Relaxed point defects in Co25Ru4 (I-43m)

Each is one defect in a periodic cell, named by the atoms that it adds and removes. Nearby atoms may have rearranged, and its site needn't be the most stable one. Unless it was free, the lattice is the bulk crystal's, which may come from another functional.

Cu in place of one Co atom (Co49CuRu8, net moment 103 μB), relaxed in r2SCAN:
58
Lattice="0 0 -8.6889 0 8.6889 0 8.6889 0 0" pbc="T T T"
Co 3.114 3.114 -8.365
Co 5.575 5.575 -8.365
Co 2.455 0.792 -7.897
Co 0.792 2.455 -7.897
Co 7.897 6.234 -7.897
Co 6.234 7.897 -7.897
Co 4.662 1.232 -7.457
Co 7.457 4.027 -7.457
Co 1.232 4.662 -7.457
Co 4.027 7.457 -7.457
Ru 7.105 1.584 -7.105
Ru 1.584 7.105 -7.105
Co 5.138 3.551 -6.801
Co 3.551 5.138 -6.801
Co 0.792 0.792 -6.234
Co 7.897 7.897 -6.234
Ru 2.776 2.776 -5.913
Ru 5.913 5.913 -5.913
Co 3.114 0.324 -5.575
Co 0.324 3.114 -5.575
Co 8.365 5.575 -5.575
Co 5.575 8.365 -5.575
Co 5.138 1.888 -5.138
Co 6.801 3.551 -5.138
Co 1.888 5.138 -5.138
Co 3.551 6.801 -5.138
Co 7.457 1.232 -4.662
Co 1.232 7.457 -4.662
Co 4.344 4.344 -4.344
Co 1.232 1.232 -4.027
Co 7.457 7.457 -4.027
Co 3.551 1.888 -3.551
Co 1.888 3.551 -3.551
Co 6.801 5.138 -3.551
Co 5.138 6.801 -3.551
Co 5.575 0.324 -3.114
Co 8.365 3.114 -3.114
Co 0.324 5.575 -3.114
Co 3.114 8.365 -3.114
Ru 5.913 2.776 -2.776
Ru 2.776 5.913 -2.776
Co 7.897 0.792 -2.455
Co 0.792 7.897 -2.455
Co 3.551 3.551 -1.888
Co 5.138 5.138 -1.888
Ru 1.584 1.584 -1.584
Ru 7.105 7.105 -1.584
Co 4.027 1.232 -1.232
Co 1.232 4.027 -1.232
Co 7.457 4.662 -1.232
Co 4.662 7.457 -1.232
Co 6.234 0.792 -0.792
Co 7.897 2.455 -0.792
Co 0.792 6.234 -0.792
Co 2.455 7.897 -0.792
Co 5.575 3.114 -0.324
Co 3.114 5.575 -0.324
Cu 0 0 0

Cu in place of one Ru atom (Co50CuRu7, net moment 102.7 μB), relaxed in r2SCAN:
58
Lattice="0 0 -8.6889 0 8.6889 0 8.6889 0 0" pbc="T T T"
Co 0.007 0.007 -8.681
Co 3.121 3.121 -8.367
Co 5.573 5.573 -8.364
Co 2.466 0.807 -7.882
Co 0.807 2.466 -7.882
Co 7.895 6.235 -7.894
Co 6.235 7.895 -7.894
Co 4.666 1.229 -7.46
Co 7.448 4.024 -7.459
Co 1.229 4.666 -7.46
Co 4.024 7.448 -7.459
Ru 7.125 1.571 -7.118
Ru 1.571 7.125 -7.118
Co 5.117 3.53 -6.792
Co 3.53 5.117 -6.792
Co 0.807 0.807 -6.223
Co 7.902 7.902 -6.232
Cu 2.775 2.775 -5.914
Ru 5.906 5.906 -5.915
Co 3.121 0.322 -5.568
Co 0.322 3.121 -5.568
Co 8.363 5.573 -5.578
Co 5.573 8.363 -5.578
Co 5.117 1.897 -5.159
Co 1.897 5.117 -5.159
Co 6.808 3.549 -5.14
Co 3.549 6.808 -5.14
Co 7.448 1.23 -4.665
Co 1.23 7.448 -4.665
Co 4.37 4.37 -4.319
Co 1.229 1.229 -4.023
Co 7.46 7.46 -4.021
Co 3.53 1.897 -3.572
Co 1.897 3.53 -3.572
Co 6.804 5.139 -3.55
Co 5.139 6.804 -3.55
Co 5.573 0.325 -3.116
Co 8.363 3.11 -3.116
Co 0.325 5.573 -3.116
Co 3.11 8.363 -3.116
Ru 5.906 2.774 -2.783
Ru 2.774 5.906 -2.783
Co 7.895 0.794 -2.454
Co 0.794 7.895 -2.454
Co 3.549 3.549 -1.881
Co 5.139 5.139 -1.885
Ru 1.571 1.571 -1.564
Ru 7.119 7.119 -1.57
Co 4.024 1.23 -1.241
Co 1.23 4.024 -1.241
Co 7.46 4.668 -1.229
Co 4.668 7.46 -1.229
Co 6.235 0.794 -0.794
Co 7.902 2.457 -0.787
Co 0.794 6.235 -0.794
Co 2.457 7.902 -0.787
Co 5.573 3.11 -0.326
Co 3.11 5.573 -0.326

As in place of one Co atom (AsCo49Ru8, net moment 102.1 μB), relaxed in r2SCAN:
58
Lattice="0 0 -8.6889 0 8.6889 0 8.6889 0 0" pbc="T T T"
Co 3.124 3.124 -8.361
Co 5.575 5.575 -8.363
Co 2.473 0.792 -7.912
Co 0.792 2.473 -7.912
Co 7.896 6.225 -7.907
Co 6.225 7.896 -7.907
Co 4.681 1.247 -7.47
Co 7.458 4.024 -7.459
Co 1.247 4.681 -7.47
Co 4.024 7.458 -7.459
Ru 7.1 1.573 -7.116
Ru 1.573 7.1 -7.116
Co 5.144 3.56 -6.8
Co 3.56 5.144 -6.8
As 0.788 0.788 -6.225
Co 7.863 7.863 -6.236
Ru 2.797 2.797 -5.906
Ru 5.931 5.931 -5.914
Co 3.175 0.33 -5.57
Co 0.33 3.175 -5.57
Co 8.372 5.554 -5.571
Co 5.554 8.372 -5.571
Co 5.134 1.904 -5.136
Co 6.797 3.555 -5.139
Co 1.904 5.134 -5.136
Co 3.555 6.797 -5.139
Co 7.4 1.233 -4.636
Co 1.233 7.4 -4.636
Co 4.342 4.342 -4.347
Co 1.228 1.228 -3.99
Co 7.46 7.46 -4.009
Co 6.801 5.139 -3.552
Co 5.139 6.801 -3.552
Co 3.55 1.887 -3.54
Co 1.887 3.55 -3.54
Co 5.565 0.324 -3.118
Co 8.361 3.108 -3.121
Co 0.324 5.565 -3.118
Co 3.108 8.361 -3.121
Ru 5.909 2.782 -2.769
Ru 2.782 5.909 -2.769
Co 7.898 0.794 -2.455
Co 0.794 7.898 -2.455
Co 3.553 3.553 -1.883
Co 5.142 5.142 -1.885
Ru 1.567 1.567 -1.571
Ru 7.112 7.112 -1.575
Co 4.016 1.233 -1.225
Co 1.233 4.016 -1.225
Co 7.461 4.664 -1.236
Co 4.664 7.461 -1.236
Co 6.225 0.794 -0.804
Co 7.885 2.456 -0.798
Co 0.794 6.225 -0.804
Co 2.456 7.885 -0.798
Co 5.583 3.119 -0.319
Co 3.119 5.583 -0.319
Co 8.659 8.659 -0.063

As in place of one Ru atom (AsCo50Ru7, net moment 102.7 μB), relaxed in r2SCAN:
58
Lattice="0 0 -8.6889 0 8.6889 0 8.6889 0 0" pbc="T T T"
Co 5.574 5.574 -8.364
Co 3.1 3.1 -8.324
Co 2.462 0.789 -7.899
Co 0.789 2.462 -7.899
Co 7.89 6.235 -7.897
Co 6.235 7.89 -7.897
Co 4.711 1.172 -7.517
Co 1.172 4.711 -7.517
Co 7.441 4.023 -7.449
Co 4.023 7.441 -7.449
Ru 7.126 1.569 -7.12
Ru 1.569 7.126 -7.12
Co 5.138 3.539 -6.799
Co 3.539 5.138 -6.799
Co 0.789 0.789 -6.227
Co 7.895 7.895 -6.234
As 2.802 2.802 -5.887
Ru 5.911 5.911 -5.91
Co 3.1 0.365 -5.589
Co 0.365 3.1 -5.589
Co 8.366 5.57 -5.578
Co 5.57 8.366 -5.578
Co 5.138 1.89 -5.15
Co 6.829 3.55 -5.139
Co 1.89 5.138 -5.15
Co 3.55 6.829 -5.139
Co 7.441 1.24 -4.666
Co 1.24 7.441 -4.666
Co 4.388 4.388 -4.301
Co 1.172 1.172 -3.978
Co 7.465 7.465 -4.022
Co 3.539 1.89 -3.551
Co 1.89 3.539 -3.551
Co 6.808 5.141 -3.548
Co 5.141 6.808 -3.548
Co 5.574 0.324 -3.114
Co 8.366 3.111 -3.119
Co 0.324 5.574 -3.114
Co 3.111 8.366 -3.119
Ru 5.911 2.778 -2.778
Ru 2.778 5.911 -2.778
Co 7.89 0.792 -2.454
Co 0.792 7.89 -2.454
Co 3.55 3.55 -1.86
Co 5.141 5.141 -1.881
Ru 1.569 1.569 -1.563
Ru 7.118 7.118 -1.571
Co 4.023 1.24 -1.248
Co 1.24 4.023 -1.248
Co 7.465 4.667 -1.224
Co 4.667 7.465 -1.224
Co 6.235 0.792 -0.799
Co 7.895 2.455 -0.794
Co 0.792 6.235 -0.799
Co 2.455 7.895 -0.794
Co 5.57 3.111 -0.323
Co 3.111 5.57 -0.323
Co 8.687 8.687 -0.002

P in place of one Co atom (Co49PRu8, net moment 102 μB), relaxed in r2SCAN:
58
Lattice="0 0 -8.6889 0 8.6889 0 8.6889 0 0" pbc="T T T"
Co 3.112 3.112 -8.364
Co 5.583 5.583 -8.362
Co 2.439 0.785 -7.881
Co 0.785 2.439 -7.881
Co 7.9 6.247 -7.881
Co 6.247 7.9 -7.881
Co 4.679 1.244 -7.469
Co 7.463 4.028 -7.464
Co 1.244 4.679 -7.469
Co 4.028 7.463 -7.464
Ru 7.12 1.567 -7.106
Ru 1.567 7.12 -7.106
Co 5.144 3.56 -6.801
Co 3.56 5.144 -6.801
P 0.811 0.811 -6.249
Co 7.962 7.962 -6.221
Ru 2.792 2.792 -5.907
Ru 5.939 5.939 -5.913
Co 3.124 0.325 -5.583
Co 0.325 3.124 -5.583
Co 8.37 5.552 -5.572
Co 5.552 8.37 -5.572
Co 5.131 1.899 -5.136
Co 6.798 3.557 -5.14
Co 1.899 5.131 -5.136
Co 3.557 6.798 -5.14
Co 7.409 1.234 -4.641
Co 1.234 7.409 -4.641
Co 4.342 4.342 -4.346
Co 1.206 1.206 -4.078
Co 7.458 7.458 -4.027
Co 3.541 1.881 -3.543
Co 1.881 3.541 -3.543
Co 6.801 5.137 -3.549
Co 5.137 6.801 -3.549
Co 5.566 0.323 -3.113
Co 8.357 3.107 -3.123
Co 0.323 5.566 -3.113
Co 3.107 8.357 -3.123
Ru 5.904 2.779 -2.77
Ru 2.779 5.904 -2.77
Co 7.898 0.795 -2.456
Co 0.795 7.898 -2.456
Co 3.55 3.55 -1.882
Co 5.14 5.14 -1.88
Ru 1.562 1.562 -1.6
Ru 7.115 7.115 -1.58
Co 4.006 1.228 -1.219
Co 1.228 4.006 -1.219
Co 7.461 4.668 -1.228
Co 4.668 7.461 -1.228
Co 6.224 0.792 -0.796
Co 7.889 2.456 -0.796
Co 0.792 6.224 -0.796
Co 2.456 7.889 -0.796
Co 5.581 3.115 -0.317
Co 3.115 5.581 -0.317
Co 8.668 8.668 -0.056

P in place of one Ru atom (Co50PRu7, net moment 102.9 μB), relaxed in r2SCAN:
58
Lattice="0 0 -8.6889 0 8.6889 0 8.6889 0 0" pbc="T T T"
Co 5.569 5.569 -8.364
Co 3.086 3.086 -8.224
Co 2.451 0.781 -7.908
Co 0.781 2.451 -7.908
Co 7.886 6.228 -7.901
Co 6.228 7.886 -7.901
Co 4.699 1.177 -7.511
Co 7.446 4.016 -7.451
Co 1.177 4.699 -7.511
Co 4.016 7.446 -7.451
Ru 7.12 1.565 -7.124
Ru 1.565 7.12 -7.124
Co 5.131 3.534 -6.789
Co 3.534 5.131 -6.789
Co 0.781 0.781 -6.238
Co 7.885 7.885 -6.238
Ru 5.912 5.912 -5.909
P 2.902 2.902 -5.786
Co 3.086 0.465 -5.603
Co 0.465 3.086 -5.603
Co 8.372 5.561 -5.582
Co 5.561 8.372 -5.582
Co 5.131 1.9 -5.154
Co 1.9 5.131 -5.154
Co 6.87 3.539 -5.15
Co 3.539 6.87 -5.15
Co 7.446 1.238 -4.673
Co 1.238 7.446 -4.673
Co 4.366 4.366 -4.323
Co 1.177 1.177 -3.99
Co 7.46 7.46 -4.025
Co 3.534 1.9 -3.558
Co 1.9 3.534 -3.558
Co 6.803 5.133 -3.555
Co 5.133 6.803 -3.555
Co 5.569 0.325 -3.12
Co 8.372 3.107 -3.128
Co 0.325 5.569 -3.12
Co 3.107 8.372 -3.128
Ru 5.912 2.78 -2.777
Ru 2.78 5.912 -2.777
Co 7.886 0.788 -2.461
Co 0.788 7.886 -2.461
Co 5.133 5.133 -1.886
Co 3.539 3.539 -1.819
Ru 1.565 1.565 -1.569
Ru 7.114 7.114 -1.575
Co 4.016 1.238 -1.243
Co 1.238 4.016 -1.243
Co 7.46 4.664 -1.229
Co 4.664 7.46 -1.229
Co 6.228 0.788 -0.803
Co 7.885 2.451 -0.804
Co 0.788 6.228 -0.803
Co 2.451 7.885 -0.804
Co 5.561 3.107 -0.317
Co 3.107 5.561 -0.317
Co 8.68 8.68 -0.009

Mg in place of one Co atom (Co49MgRu8, net moment 102 μB), relaxed in r2SCAN:
58
Lattice="0 0 -8.6889 0 8.6889 0 8.6889 0 0" pbc="T T T"
Co 3.116 3.116 -8.366
Co 5.573 5.573 -8.366
Co 2.474 0.796 -7.893
Co 0.796 2.474 -7.893
Co 7.893 6.214 -7.893
Co 6.214 7.893 -7.893
Co 4.667 1.232 -7.457
Co 7.457 4.022 -7.457
Co 1.232 4.667 -7.457
Co 4.022 7.457 -7.457
Ru 7.085 1.603 -7.085
Ru 1.603 7.085 -7.085
Co 5.136 3.553 -6.798
Co 3.553 5.136 -6.798
Co 0.796 0.796 -6.214
Co 7.893 7.893 -6.214
Ru 2.776 2.776 -5.913
Ru 5.913 5.913 -5.913
Co 3.116 0.323 -5.573
Co 0.323 3.116 -5.573
Co 8.366 5.573 -5.573
Co 5.573 8.366 -5.573
Co 5.136 1.891 -5.136
Co 6.798 3.553 -5.136
Co 1.891 5.136 -5.136
Co 3.553 6.798 -5.136
Co 7.457 1.232 -4.667
Co 1.232 7.457 -4.667
Co 4.344 4.344 -4.344
Co 1.232 1.232 -4.022
Co 7.457 7.457 -4.022
Co 3.553 1.891 -3.553
Co 1.891 3.553 -3.553
Co 6.798 5.136 -3.553
Co 5.136 6.798 -3.553
Co 5.573 0.323 -3.116
Co 8.366 3.116 -3.116
Co 0.323 5.573 -3.116
Co 3.116 8.366 -3.116
Ru 5.913 2.776 -2.776
Ru 2.776 5.913 -2.776
Co 7.893 0.796 -2.474
Co 0.796 7.893 -2.474
Co 3.553 3.553 -1.891
Co 5.136 5.136 -1.891
Ru 1.603 1.603 -1.603
Ru 7.085 7.085 -1.603
Co 4.022 1.232 -1.232
Co 1.232 4.022 -1.232
Co 7.457 4.667 -1.232
Co 4.667 7.457 -1.232
Co 6.214 0.796 -0.796
Co 7.893 2.474 -0.796
Co 0.796 6.214 -0.796
Co 2.474 7.893 -0.796
Co 5.573 3.116 -0.323
Co 3.116 5.573 -0.323
Mg 0 0 0

Mg in place of one Ru atom (Co50MgRu7, net moment 101.9 μB), relaxed in r2SCAN:
58
Lattice="0 0 -8.6889 0 8.6889 0 8.6889 0 0" pbc="T T T"
Co 0.006 0.006 -8.683
Co 3.123 3.123 -8.414
Co 5.58 5.58 -8.368
Co 2.467 0.8 -7.889
Co 0.8 2.467 -7.889
Co 7.897 6.234 -7.893
Co 6.234 7.897 -7.893
Co 4.674 1.227 -7.462
Co 7.446 4.026 -7.462
Co 1.227 4.674 -7.462
Co 4.026 7.446 -7.462
Ru 7.128 1.571 -7.118
Ru 1.571 7.128 -7.118
Co 5.145 3.546 -6.808
Co 3.546 5.145 -6.808
Co 0.8 0.8 -6.222
Co 7.898 7.898 -6.229
Mg 2.762 2.762 -5.927
Ru 5.907 5.907 -5.911
Co 3.123 0.275 -5.565
Co 0.275 3.123 -5.565
Co 8.358 5.571 -5.579
Co 5.571 8.358 -5.579
Co 5.145 1.881 -5.142
Co 6.788 3.554 -5.135
Co 1.881 5.145 -5.142
Co 3.554 6.788 -5.135
Co 7.446 1.227 -4.663
Co 1.227 7.446 -4.663
Co 4.378 4.378 -4.311
Co 1.227 1.227 -4.015
Co 7.459 7.459 -4.019
Co 3.546 1.881 -3.544
Co 1.881 3.546 -3.544
Co 6.805 5.143 -3.546
Co 5.143 6.805 -3.546
Co 5.58 0.321 -3.109
Co 8.358 3.11 -3.118
Co 0.321 5.58 -3.109
Co 3.11 8.358 -3.118
Ru 5.907 2.778 -2.782
Ru 2.778 5.907 -2.782
Co 7.897 0.796 -2.455
Co 0.796 7.897 -2.455
Co 3.554 3.554 -1.901
Co 5.143 5.143 -1.883
Ru 1.571 1.571 -1.561
Ru 7.122 7.122 -1.567
Co 4.026 1.227 -1.242
Co 1.227 4.026 -1.242
Co 7.459 4.67 -1.23
Co 4.67 7.459 -1.23
Co 6.234 0.796 -0.792
Co 7.898 2.46 -0.791
Co 0.796 6.234 -0.792
Co 2.46 7.898 -0.791
Co 5.571 3.11 -0.331
Co 3.11 5.571 -0.331

Li in place of one Co atom (Co49LiRu8, net moment 102.8 μB), relaxed in r2SCAN:
58
Lattice="0 0 -8.6889 0 8.6889 0 8.6889 0 0" pbc="T T T"
Co 3.115 3.115 -8.365
Co 5.574 5.574 -8.365
Co 2.46 0.792 -7.897
Co 0.792 2.46 -7.897
Co 7.897 6.229 -7.897
Co 6.229 7.897 -7.897
Co 4.664 1.232 -7.457
Co 7.457 4.025 -7.457
Co 1.232 4.664 -7.457
Co 4.025 7.457 -7.457
Ru 7.101 1.588 -7.101
Ru 1.588 7.101 -7.101
Co 5.138 3.551 -6.8
Co 3.551 5.138 -6.8
Co 0.792 0.792 -6.229
Co 7.897 7.897 -6.229
Ru 2.775 2.775 -5.914
Ru 5.914 5.914 -5.914
Co 3.115 0.324 -5.574
Co 0.324 3.115 -5.574
Co 8.365 5.574 -5.574
Co 5.574 8.365 -5.574
Co 5.138 1.889 -5.138
Co 6.8 3.551 -5.138
Co 1.889 5.138 -5.138
Co 3.551 6.8 -5.138
Co 7.457 1.232 -4.664
Co 1.232 7.457 -4.664
Co 4.344 4.344 -4.344
Co 1.232 1.232 -4.025
Co 7.457 7.457 -4.025
Co 3.551 1.889 -3.551
Co 1.889 3.551 -3.551
Co 6.8 5.138 -3.551
Co 5.138 6.8 -3.551
Co 5.574 0.324 -3.115
Co 8.365 3.115 -3.115
Co 0.324 5.574 -3.115
Co 3.115 8.365 -3.115
Ru 5.914 2.775 -2.775
Ru 2.775 5.914 -2.775
Co 7.897 0.792 -2.46
Co 0.792 7.897 -2.46
Co 3.551 3.551 -1.889
Co 5.138 5.138 -1.889
Ru 1.588 1.588 -1.588
Ru 7.101 7.101 -1.588
Co 4.025 1.232 -1.232
Co 1.232 4.025 -1.232
Co 7.457 4.664 -1.232
Co 4.664 7.457 -1.232
Co 6.229 0.792 -0.792
Co 7.897 2.46 -0.792
Co 0.792 6.229 -0.792
Co 2.46 7.897 -0.792
Co 5.574 3.115 -0.324
Co 3.115 5.574 -0.324
Li 0 0 0

Li in place of one Ru atom (Co50LiRu7, net moment 102.6 μB), relaxed in r2SCAN:
58
Lattice="0 0 -8.6889 0 8.6889 0 8.6889 0 0" pbc="T T T"
Co 0.006 0.006 -8.683
Co 3.122 3.122 -8.362
Co 5.575 5.575 -8.365
Co 2.467 0.806 -7.883
Co 0.806 2.467 -7.883
Co 7.894 6.234 -7.895
Co 6.234 7.894 -7.895
Co 4.669 1.228 -7.461
Co 7.448 4.024 -7.461
Co 1.228 4.669 -7.461
Co 4.024 7.448 -7.461
Ru 7.127 1.571 -7.118
Ru 1.571 7.127 -7.118
Co 5.125 3.534 -6.796
Co 3.534 5.125 -6.796
Co 0.806 0.806 -6.222
Co 7.899 7.899 -6.231
Li 2.772 2.772 -5.917
Ru 5.903 5.903 -5.91
Co 3.122 0.327 -5.567
Co 0.327 3.122 -5.567
Co 8.363 5.57 -5.58
Co 5.57 8.363 -5.58
Co 5.125 1.893 -5.155
Co 1.893 5.125 -5.155
Co 6.812 3.548 -5.141
Co 3.548 6.812 -5.141
Co 7.448 1.228 -4.665
Co 1.228 7.448 -4.665
Co 4.373 4.373 -4.316
Co 1.228 1.228 -4.02
Co 7.46 7.46 -4.021
Co 3.534 1.893 -3.564
Co 1.893 3.534 -3.564
Co 6.805 5.14 -3.549
Co 5.14 6.805 -3.549
Co 5.575 0.324 -3.114
Co 8.363 3.109 -3.119
Co 0.324 5.575 -3.114
Co 3.109 8.363 -3.119
Ru 5.903 2.779 -2.786
Ru 2.779 5.903 -2.786
Co 7.894 0.794 -2.455
Co 0.794 7.894 -2.455
Co 3.548 3.548 -1.877
Co 5.14 5.14 -1.884
Ru 1.571 1.571 -1.562
Ru 7.119 7.119 -1.57
Co 4.024 1.228 -1.241
Co 1.228 4.024 -1.241
Co 7.46 4.668 -1.229
Co 4.668 7.46 -1.229
Co 6.234 0.794 -0.795
Co 7.899 2.458 -0.79
Co 0.794 6.234 -0.795
Co 2.458 7.899 -0.79
Co 5.57 3.109 -0.326
Co 3.109 5.57 -0.326

W in place of one Co atom (Co49Ru8W, net moment 99.7 μB), relaxed in r2SCAN:
58
Lattice="0 0 -8.6889 0 8.6889 0 8.6889 0 0" pbc="T T T"
Co 3.114 3.114 -8.372
Co 5.575 5.575 -8.372
Co 2.481 0.802 -7.887
Co 0.802 2.481 -7.887
Co 7.887 6.208 -7.887
Co 6.208 7.887 -7.887
Co 4.676 1.235 -7.454
Co 7.454 4.013 -7.454
Co 1.235 4.676 -7.454
Co 4.013 7.454 -7.454
Ru 7.128 1.561 -7.128
Ru 1.561 7.128 -7.128
Co 5.137 3.552 -6.797
Co 3.552 5.137 -6.797
Co 0.802 0.802 -6.208
Co 7.887 7.887 -6.208
Ru 2.776 2.776 -5.913
Ru 5.913 5.913 -5.913
Co 3.114 0.317 -5.575
Co 0.317 3.114 -5.575
Co 8.372 5.575 -5.575
Co 5.575 8.372 -5.575
Co 5.137 1.892 -5.137
Co 6.797 3.552 -5.137
Co 1.892 5.137 -5.137
Co 3.552 6.797 -5.137
Co 7.454 1.235 -4.676
Co 1.235 7.454 -4.676
Co 4.344 4.344 -4.344
Co 1.235 1.235 -4.013
Co 7.454 7.454 -4.013
Co 3.552 1.892 -3.552
Co 1.892 3.552 -3.552
Co 6.797 5.137 -3.552
Co 5.137 6.797 -3.552
Co 5.575 0.317 -3.114
Co 8.372 3.114 -3.114
Co 0.317 5.575 -3.114
Co 3.114 8.372 -3.114
Ru 5.913 2.776 -2.776
Ru 2.776 5.913 -2.776
Co 7.887 0.802 -2.481
Co 0.802 7.887 -2.481
Co 3.552 3.552 -1.892
Co 5.137 5.137 -1.892
Ru 1.561 1.561 -1.561
Ru 7.128 7.128 -1.561
Co 4.013 1.235 -1.235
Co 1.235 4.013 -1.235
Co 7.454 4.676 -1.235
Co 4.676 7.454 -1.235
Co 6.208 0.802 -0.802
Co 7.887 2.481 -0.802
Co 0.802 6.208 -0.802
Co 2.481 7.887 -0.802
Co 5.575 3.114 -0.317
Co 3.114 5.575 -0.317
W 0 0 0

W in place of one Ru atom (Co50Ru7W, net moment 102.1 μB), relaxed in r2SCAN:
58
Lattice="0 0 -8.6889 0 8.6889 0 8.6889 0 0" pbc="T T T"
Co 0.003 0.003 -8.686
Co 3.115 3.115 -8.374
Co 5.577 5.577 -8.367
Co 2.462 0.796 -7.893
Co 0.796 2.462 -7.893
Co 7.895 6.232 -7.894
Co 6.232 7.895 -7.894
Co 4.675 1.23 -7.459
Co 7.455 4.022 -7.453
Co 1.23 4.675 -7.459
Co 4.022 7.455 -7.453
Ru 7.13 1.573 -7.116
Ru 1.573 7.13 -7.116
Co 5.138 3.551 -6.806
Co 3.551 5.138 -6.806
Co 0.796 0.796 -6.227
Co 7.894 7.894 -6.231
W 2.767 2.767 -5.922
Ru 5.913 5.913 -5.913
Co 3.115 0.315 -5.573
Co 0.315 3.115 -5.573
Co 8.366 5.575 -5.577
Co 5.575 8.366 -5.577
Co 5.138 1.883 -5.138
Co 6.789 3.551 -5.138
Co 1.883 5.138 -5.138
Co 3.551 6.789 -5.138
Co 7.455 1.236 -4.667
Co 1.236 7.455 -4.667
Co 4.337 4.337 -4.351
Co 1.23 1.23 -4.014
Co 7.456 7.456 -4.022
Co 3.551 1.883 -3.551
Co 1.883 3.551 -3.551
Co 6.803 5.139 -3.55
Co 5.139 6.803 -3.55
Co 5.577 0.322 -3.112
Co 8.366 3.112 -3.114
Co 0.322 5.577 -3.112
Co 3.112 8.366 -3.114
Ru 5.913 2.776 -2.776
Ru 2.776 5.913 -2.776
Co 7.895 0.795 -2.457
Co 0.795 7.895 -2.457
Co 3.551 3.551 -1.9
Co 5.139 5.139 -1.886
Ru 1.573 1.573 -1.559
Ru 7.121 7.121 -1.568
Co 4.022 1.236 -1.233
Co 1.236 4.022 -1.233
Co 7.456 4.667 -1.233
Co 4.667 7.456 -1.233
Co 6.232 0.795 -0.794
Co 7.894 2.458 -0.795
Co 0.795 6.232 -0.794
Co 2.458 7.894 -0.795
Co 5.575 3.112 -0.323
Co 3.112 5.575 -0.323

Ir in place of one Co atom (Co49IrRu8, net moment 104 μB), relaxed in r2SCAN:
58
Lattice="0 0 -8.6889 0 8.6889 0 8.6889 0 0" pbc="T T T"
Co 3.113 3.113 -8.367
Co 5.576 5.576 -8.367
Co 2.464 0.798 -7.891
Co 0.798 2.464 -7.891
Co 7.891 6.225 -7.891
Co 6.225 7.891 -7.891
Co 4.668 1.232 -7.457
Co 7.457 4.021 -7.457
Co 1.232 4.668 -7.457
Co 4.021 7.457 -7.457
Ru 7.097 1.592 -7.097
Ru 1.592 7.097 -7.097
Co 5.137 3.552 -6.8
Co 3.552 5.137 -6.8
Co 0.798 0.798 -6.225
Co 7.891 7.891 -6.225
Ru 2.776 2.776 -5.913
Ru 5.913 5.913 -5.913
Co 3.113 0.322 -5.576
Co 0.322 3.113 -5.576
Co 8.367 5.576 -5.576
Co 5.576 8.367 -5.576
Co 5.137 1.889 -5.137
Co 6.8 3.552 -5.137
Co 1.889 5.137 -5.137
Co 3.552 6.8 -5.137
Co 7.457 1.232 -4.668
Co 1.232 7.457 -4.668
Co 4.344 4.344 -4.344
Co 1.232 1.232 -4.021
Co 7.457 7.457 -4.021
Co 3.552 1.889 -3.552
Co 1.889 3.552 -3.552
Co 6.8 5.137 -3.552
Co 5.137 6.8 -3.552
Co 5.576 0.322 -3.113
Co 8.367 3.113 -3.113
Co 0.322 5.576 -3.113
Co 3.113 8.367 -3.113
Ru 5.913 2.776 -2.776
Ru 2.776 5.913 -2.776
Co 7.891 0.798 -2.464
Co 0.798 7.891 -2.464
Co 3.552 3.552 -1.889
Co 5.137 5.137 -1.889
Ru 1.592 1.592 -1.592
Ru 7.097 7.097 -1.592
Co 4.021 1.232 -1.232
Co 1.232 4.021 -1.232
Co 7.457 4.668 -1.232
Co 4.668 7.457 -1.232
Co 6.225 0.798 -0.798
Co 7.891 2.464 -0.798
Co 0.798 6.225 -0.798
Co 2.464 7.891 -0.798
Co 5.576 3.113 -0.322
Co 3.113 5.576 -0.322
Ir 0 0 0

Ir in place of one Ru atom (Co50IrRu7, net moment 104.2 μB), relaxed in r2SCAN:
58
Lattice="0 0 -8.6889 0 8.6889 0 8.6889 0 0" pbc="T T T"
Co 0.002 0.002 -8.687
Co 3.116 3.116 -8.381
Co 5.574 5.574 -8.366
Co 2.455 0.795 -7.894
Co 0.795 2.455 -7.894
Co 7.894 6.232 -7.895
Co 6.232 7.894 -7.895
Co 4.663 1.238 -7.451
Co 7.461 4.022 -7.458
Co 1.238 4.663 -7.451
Co 4.022 7.461 -7.458
Ru 7.118 1.569 -7.12
Ru 1.569 7.118 -7.12
Co 5.139 3.551 -6.798
Co 3.551 5.139 -6.798
Co 0.795 0.795 -6.234
Co 7.897 7.897 -6.233
Ir 2.772 2.772 -5.916
Ru 5.918 5.918 -5.918
Co 3.116 0.308 -5.573
Co 0.308 3.116 -5.573
Co 8.367 5.579 -5.578
Co 5.579 8.367 -5.578
Co 5.139 1.89 -5.138
Co 6.799 3.55 -5.139
Co 1.89 5.139 -5.138
Co 3.55 6.799 -5.139
Co 7.461 1.231 -4.667
Co 1.231 7.461 -4.667
Co 4.334 4.334 -4.355
Co 1.238 1.238 -4.026
Co 7.457 7.457 -4.022
Co 6.799 5.138 -3.551
Co 5.138 6.799 -3.551
Co 3.551 1.89 -3.55
Co 1.89 3.551 -3.55
Co 5.574 0.323 -3.115
Co 8.367 3.111 -3.109
Co 0.323 5.574 -3.115
Co 3.111 8.367 -3.109
Ru 5.918 2.771 -2.771
Ru 2.771 5.918 -2.771
Co 7.894 0.794 -2.457
Co 0.794 7.894 -2.457
Co 3.55 3.55 -1.889
Co 5.138 5.138 -1.89
Ru 1.569 1.569 -1.571
Ru 7.119 7.119 -1.57
Co 4.022 1.231 -1.228
Co 1.231 4.022 -1.228
Co 7.457 4.667 -1.232
Co 4.667 7.457 -1.232
Co 6.232 0.794 -0.795
Co 7.897 2.456 -0.792
Co 0.794 6.232 -0.795
Co 2.456 7.897 -0.792
Co 5.579 3.111 -0.322
Co 3.111 5.579 -0.322
